Relaxed crystal structures

SiTe2 (Pna21), relaxed in r2SCAN:
{"group": "Pna2_1", "cell": {"a": 6.779, "b": 9.024, "c": 6.711}, "sites": [["Si", "4a", 0.0715, 0.1246, 0.375], ["Te", "4a", 0.0488, 0.1238, -0.0037], ["Te", "4a", 0.0752, 0.636, 0.9991]]}

BaNb2Si4O14 (Cmm2), relaxed in r2SCAN:
{"group": "Cmm2", "cell": {"a": 12.527, "b": 12.302, "c": 8.105}, "sites": [["Ba", "4d", 0.3151, 0, 0.0061], ["Nb", "4c", 0.25, 0.25, 0.2761], ["Nb", "4c", 0.25, 0.25, 0.7792], ["Si", "4d", 0.1211, 0, 0.302], ["Si", "4d", 0.1213, 0, 0.6964], ["Si", "4e", 0, 0.374, 0.3024], ["Si", "4e", 0, 0.3744, 0.6974], ["O", "2a", 0, 0, 0.2339], ["O", "2a", 0, 0, 0.764], ["O", "2b", 0, 0.5, 0.2268], ["O", "2b", 0, 0.5, 0.7732], ["O", "4d", 0.1198, 0, 0.4992], ["O", "4e", 0, 0.3806, 0.4999], ["O", "4c", 0.25, 0.25, 0.496], ["O", "4c", 0.25, 0.25, -0.0005], ["O", "8f", 0.1854, 0.1044, 0.2331], ["O", "8f", 0.1855, 0.1038, 0.766], ["O", "8f", 0.1086, 0.3215, 0.2343], ["O", "8f", 0.1079, 0.3213, 0.7658]]}

SrTa2Si4O14 (Cmm2), relaxed in r2SCAN:
{"group": "Cmm2", "cell": {"a": 12.522, "b": 12.313, "c": 7.822}, "sites": [["Sr", "4d", 0.312, 0, 0.0022], ["Ta", "4c", 0.25, 0.25, 0.2588], ["Ta", "4c", 0.25, 0.25, 0.7641], ["Si", "4d", 0.1207, 0, 0.2955], ["Si", "4d", 0.1207, 0, 0.7035], ["Si", "4e", 0, 0.3756, 0.2955], ["Si", "4e", 0, 0.3759, 0.7034], ["O", "2a", 0, 0, 0.2224], ["O", "2a", 0, 0, 0.7763], ["O", "2b", 0, 0.5, 0.2103], ["O", "2b", 0, 0.5, 0.7886], ["O", "4d", 0.1168, 0, 0.4995], ["O", "4e", 0, 0.3864, 0.4995], ["O", "4c", 0.25, 0.25, 0.4999], ["O", "4c", 0.25, 0.25, 0.0015], ["O", "8f", 0.1871, 0.1031, 0.2257], ["O", "8f", 0.1869, 0.1027, 0.7738], ["O", "8f", 0.1086, 0.3218, 0.2295], ["O", "8f", 0.1082, 0.3219, 0.7698]]}

SrTa2Si4O14 (Cm), relaxed in r2SCAN:
{"group": "Cm", "cell": {"a": 12.277, "b": 12.523, "c": 7.792, "beta": 89.98}, "sites": [["Sr", "4b", 0.9802, 0.3112, 0.0022], ["Ta", "4b", 0.2494, 0.2518, 0.2578], ["Ta", "4b", 0.2495, 0.2522, 0.762], ["Si", "4b", 0.0073, 0.1206, 0.2971], ["Si", "4b", 0.0068, 0.1206, 0.7023], ["Si", "2a", 0.3746, 0, 0.2952], ["Si", "2a", 0.6237, 0, 0.2946], ["Si", "2a", 0.374, 0, 0.7034], ["Si", "2a", 0.6226, 0, 0.7047], ["O", "2a", 0.0029, 0, 0.223], ["O", "2a", 0.002, 0, 0.7763], ["O", "2a", 0.4993, 0, 0.2094], ["O", "2a", 0.4983, 0, 0.7895], ["O", "4b", 0.0276, 0.1156, 0.4998], ["O", "2a", 0.3857, 0, 0.4993], ["O", "2a", 0.6131, 0, 0.4996], ["O", "4b", 0.2423, 0.2463, 0.5], ["O", "4b", 0.2696, 0.2538, 0.0009], ["O", "4b", 0.1039, 0.1891, 0.2084], ["O", "4b", 0.3982, 0.3145, 0.2501], ["O", "4b", 0.1027, 0.1889, 0.7926], ["O", "4b", 0.3976, 0.3145, 0.7481], ["O", "4b", 0.3214, 0.1088, 0.2285], ["O", "4b", 0.1792, 0.392, 0.229], ["O", "4b", 0.3204, 0.1084, 0.7699], ["O", "4b", 0.178, 0.3923, 0.771]]}
